Relaxed structures: I4/mmm Ca4Bi2O(001) on F-43m BeSe(110)

5 cells of Ca4Bi2O(001) on 6 of BeSe(110), with [120] along [001]; the film is strained by +3.6% and −2.3% in the plane and +0.0% along its normal. The learned potential PET-MAD placed the film on the substrate, for up to three pairs of terminations. DFT then relaxed up to 6 Å on each side of the interface, with the rest of the substrate held and the rest of the film rigid, and the same atoms of each slab alone.

The interface (60 Be, 30 Bi, 60 Ca, 15 O and 60 Se atoms), relaxed in r2SCAN+rVV10:
225
Lattice="0 10.311 0 -10.9365 0 0 0 0 56" pbc="T T F"
Se -10.934 1.208 7.327
Se -7.289 1.208 7.327
Se -3.643 1.208 7.327
Se -10.934 6.363 7.327
Se -7.289 6.363 7.327
Se -3.643 6.363 7.327
Be -9.112 2.209 7.875
Be -5.466 2.209 7.875
Be -1.821 2.209 7.875
Be -9.112 7.365 7.875
Be -5.466 7.365 7.875
Be -1.821 7.365 7.875
Be -10.934 0.011 9.205
Be -7.288 0.011 9.205
Be -3.643 0.011 9.205
Be -10.934 5.167 9.205
Be -7.288 5.167 9.205
Be -3.643 5.167 9.205
Se -9.112 3.871 9.267
Se -5.467 3.871 9.267
Se -1.821 3.871 9.267
Se -9.112 9.027 9.267
Se -5.467 9.027 9.267
Se -1.821 9.027 9.267
Se -7.29 1.28 11.074
Se -3.645 1.28 11.074
Se 0.001 1.28 11.074
Be -9.112 2.573 11.096
Be -5.467 2.573 11.096
Be -1.821 2.573 11.096
Se -7.29 6.436 11.074
Se -3.645 6.436 11.074
Se 0.001 6.436 11.074
Be -9.112 7.729 11.096
Be -5.467 7.729 11.096
Be -1.821 7.729 11.096
Be -7.291 0 12.895
Be -3.646 0 12.895
Be 0 0 12.895
Se -9.114 3.867 12.895
Se -5.468 3.867 12.895
Se -1.823 3.867 12.895
Be -7.291 5.155 12.895
Be -3.646 5.155 12.895
Be 0 5.155 12.895
Se -9.114 9.022 12.895
Se -5.468 9.022 12.895
Se -1.823 9.022 12.895
Se -7.291 1.289 14.718
Se -3.646 1.289 14.718
Se 0 1.289 14.718
Be -9.114 2.578 14.718
Be -5.468 2.578 14.718
Be -1.823 2.578 14.718
Se -7.291 6.444 14.718
Se -3.646 6.444 14.718
Se 0 6.444 14.718
Be -9.114 7.733 14.718
Be -5.468 7.733 14.718
Be -1.823 7.733 14.718
Be -7.291 0 16.541
Be -3.646 0 16.541
Be 0 0 16.541
Se -9.114 3.867 16.541
Se -5.468 3.867 16.541
Se -1.823 3.867 16.541
Be -7.291 5.155 16.541
Be -3.646 5.155 16.541
Be 0 5.155 16.541
Se -9.114 9.022 16.541
Se -5.468 9.022 16.541
Se -1.823 9.022 16.541
Se -7.291 1.289 18.364
Se -3.646 1.289 18.364
Se 0 1.289 18.364
Be -9.114 2.578 18.364
Be -5.468 2.578 18.364
Be -1.823 2.578 18.364
Se -7.291 6.444 18.364
Se -3.646 6.444 18.364
Se 0 6.444 18.364
Be -9.114 7.733 18.364
Be -5.468 7.733 18.364
Be -1.823 7.733 18.364
Be -3.646 0.001 20.168
Se -9.104 3.841 20.179
Se -5.486 3.838 20.201
Se -1.817 3.85 20.208
Be -10.928 5.137 20.157
Be -7.292 5.147 20.16
Be -3.655 5.127 20.179
Se -9.113 9.025 20.194
Se -5.465 9.022 20.195
Se -1.833 9.013 20.186
Be -0.004 10.306 20.171
Be -7.291 0.016 20.256
Se -10.928 1.285 22.026
Se -3.651 1.33 21.986
Be -9.051 2.543 22.03
Be -5.546 2.519 22.05
Se -3.66 6.406 22.023
Se -7.278 6.479 21.99
Se -0.007 6.474 21.957
Be -5.433 7.742 22.032
Be -1.858 7.714 22.023
Be -9.117 7.759 22.04
Be -1.818 2.582 22.076
Se -7.302 1.178 22.184
Be -7.295 4.798 23.331
Be -10.926 4.888 23.393
Be -10.927 9.908 23.377
Be -3.626 10.068 23.428
Be -3.702 4.895 23.607
Se -9.12 3.829 23.829
Se -5.514 3.737 23.906
Se -5.363 8.903 23.922
Se -1.851 8.951 23.877
Se -1.811 3.866 23.955
Se -9.171 8.842 23.989
Be -7.278 9.966 24.214
Ca -3.719 8.558 26.481
Ca -6.026 2.535 26.894
Ca -1.648 4.447 26.992
Ca -8.338 6.596 27.007
Ca -10.456 0.373 27.061
Bi -7.163 9.776 27.058
Bi -2.803 1.341 27.154
Bi -4.9 5.613 27.157
Bi -9.354 3.468 27.347
Bi -0.584 7.55 27.26
O -8.21 6.61 29.413
O -10.441 0.363 29.475
Ca -4.929 0.374 29.495
Ca -8.221 1.434 29.538
O -6.038 2.46 29.465
Ca -3.868 3.47 29.53
Ca -7.137 4.525 29.531
O -1.698 4.481 29.519
Ca -6 7.628 29.505
Ca -0.6 2.422 29.58
Ca -10.452 5.521 29.573
Ca -2.788 6.579 29.554
Ca -9.361 8.627 29.565
Ca -1.735 9.626 29.552
O -3.881 8.631 29.791
Bi -2.774 1.413 31.857
Bi -9.336 3.476 31.857
Bi -4.962 5.538 31.857
Bi -0.587 7.6 31.857
Bi -7.149 9.662 31.857
Ca -10.431 0.382 32.229
Ca -6.056 2.444 32.229
Ca -1.682 4.506 32.229
Ca -8.243 6.568 32.229
Ca -3.869 8.63 32.229
Ca -2.776 1.414 35.089
Ca -9.338 3.476 35.089
Ca -4.963 5.538 35.089
Ca -0.589 7.601 35.089
Ca -7.151 9.663 35.089
Bi -10.431 0.383 35.463
Bi -6.057 2.445 35.463
Bi -1.682 4.507 35.463
Bi -8.244 6.569 35.463
Bi -3.869 8.632 35.463
Ca -4.963 0.383 37.777
Ca -8.244 1.415 37.775
O -2.776 1.415 37.774
Ca -0.588 2.445 37.777
O -9.338 3.477 37.774
Ca -3.869 3.477 37.775
Ca -7.15 4.508 37.777
Ca -10.431 5.539 37.775
O -4.963 5.539 37.774
Ca -2.775 6.57 37.777
Ca -6.056 7.601 37.775
O -0.588 7.602 37.774
Ca -9.337 8.632 37.777
O -7.15 9.664 37.774
Ca -1.682 9.663 37.775
Bi -10.43 0.382 40.089
Bi -6.055 2.445 40.089
Bi -1.681 4.507 40.089
Bi -8.243 6.569 40.089
Bi -3.868 8.631 40.089
Ca -2.775 1.413 40.461
Ca -9.337 3.475 40.461
Ca -4.963 5.537 40.461
Ca -0.588 7.599 40.461
Ca -7.15 9.662 40.461
Ca -10.432 0.383 43.321
Ca -6.057 2.445 43.321
Ca -1.682 4.507 43.321
Ca -8.244 6.569 43.321
Ca -3.87 8.632 43.321
Bi -2.776 1.414 43.695
Bi -9.338 3.476 43.695
Bi -4.963 5.538 43.695
Bi -0.588 7.601 43.695
Bi -7.15 9.663 43.695
Ca -4.964 0.382 45.998
Ca -8.245 1.413 46.012
Ca -0.59 2.444 45.998
Ca -3.87 3.476 46.012
Ca -7.152 4.506 45.998
Ca -10.432 5.538 46.012
Ca -2.777 6.568 45.998
Ca -6.058 7.6 46.012
Ca -9.339 8.63 45.998
Ca -1.683 9.662 46.012
O -10.432 0.381 46.069
O -6.058 2.443 46.069
O -1.683 4.505 46.069
O -8.245 6.568 46.069
O -3.87 8.63 46.069
Bi -2.778 1.412 48.382
Bi -9.34 3.475 48.382
Bi -4.965 5.537 48.382
Bi -0.591 7.599 48.382
Bi -7.152 9.661 48.382
Ca -10.431 0.38 48.519
Ca -6.057 2.442 48.519
Ca -1.682 4.504 48.519
Ca -8.244 6.566 48.519
Ca -3.869 8.628 48.519

The strained slab of I4/mmm Ca4Bi2O(001) alone (30 Bi, 60 Ca and 15 O atoms), relaxed in r2SCAN+rVV10:
105
Lattice="0 10.311 0 -10.9365 0 0 0 0 34.56" pbc="T T F"
Ca -10.443 0.313 6.522
Ca -6.067 2.375 6.521
Ca -1.694 4.437 6.522
Ca -8.255 6.5 6.522
Ca -3.88 8.562 6.52
Bi -2.788 1.345 6.694
Bi -9.35 3.407 6.694
Bi -4.974 5.469 6.694
Bi -0.601 7.531 6.694
Bi -7.161 9.593 6.694
O -10.443 0.314 8.983
Ca -4.975 0.314 9.046
Ca -8.255 1.345 9.033
O -6.068 2.376 8.984
Ca -0.599 2.376 9.046
Ca -3.881 3.407 9.035
Ca -7.162 4.438 9.045
O -1.694 4.438 8.984
Ca -10.443 5.469 9.034
O -8.256 6.5 8.982
Ca -2.787 6.501 9.046
Ca -6.067 7.532 9.034
Ca -9.35 8.563 9.046
O -3.881 8.562 8.985
Ca -1.695 9.594 9.034
Bi -2.787 1.345 11.368
Bi -9.349 3.408 11.368
Bi -4.974 5.47 11.368
Bi -0.599 7.532 11.368
Bi -7.161 9.594 11.368
Ca -10.443 0.314 11.74
Ca -6.069 2.376 11.74
Ca -1.694 4.438 11.74
Ca -8.256 6.5 11.74
Ca -3.881 8.562 11.74
Ca -2.788 1.346 14.6
Ca -9.35 3.408 14.6
Ca -4.976 5.47 14.6
Ca -0.601 7.532 14.6
Ca -7.163 9.595 14.6
Bi -10.444 0.315 14.974
Bi -6.069 2.377 14.974
Bi -1.694 4.439 14.974
Bi -8.256 6.501 14.974
Bi -3.882 8.564 14.974
Ca -4.975 0.315 17.288
Ca -8.256 1.347 17.286
O -2.788 1.347 17.285
Ca -0.6 2.377 17.288
O -9.35 3.409 17.285
Ca -3.881 3.409 17.286
Ca -7.162 4.439 17.288
Ca -10.443 5.471 17.286
O -4.975 5.471 17.285
Ca -2.788 6.502 17.288
Ca -6.069 7.533 17.286
O -0.601 7.534 17.285
Ca -9.35 8.564 17.288
O -7.162 9.596 17.285
Ca -1.694 9.595 17.286
Bi -10.442 0.314 19.6
Bi -6.068 2.377 19.6
Bi -1.693 4.439 19.6
Bi -8.255 6.501 19.6
Bi -3.88 8.563 19.6
Ca -2.788 1.345 19.972
Ca -9.35 3.407 19.972
Ca -4.975 5.469 19.972
Ca -0.6 7.531 19.972
Ca -7.162 9.594 19.972
Ca -10.444 0.315 22.832
Ca -6.069 2.377 22.832
Ca -1.695 4.439 22.832
Ca -8.257 6.501 22.832
Ca -3.882 8.564 22.832
Bi -2.788 1.346 23.206
Bi -9.35 3.408 23.206
Bi -4.975 5.47 23.206
Bi -0.601 7.533 23.206
Bi -7.163 9.595 23.206
Ca -4.977 0.314 25.509
Ca -8.257 1.345 25.523
Ca -0.602 2.376 25.509
Ca -3.883 3.408 25.523
Ca -7.164 4.438 25.509
Ca -10.445 5.47 25.523
Ca -2.789 6.5 25.509
Ca -6.07 7.532 25.523
Ca -9.351 8.562 25.509
Ca -1.695 9.594 25.523
O -10.444 0.313 25.58
O -6.07 2.375 25.58
O -1.695 4.438 25.58
O -8.257 6.5 25.58
O -3.883 8.562 25.58
Bi -2.79 1.345 27.893
Bi -9.352 3.407 27.893
Bi -4.978 5.469 27.893
Bi -0.603 7.531 27.893
Bi -7.165 9.593 27.893
Ca -10.444 0.312 28.03
Ca -6.069 2.374 28.03
Ca -1.694 4.436 28.03
Ca -8.256 6.498 28.03
Ca -3.882 8.56 28.03
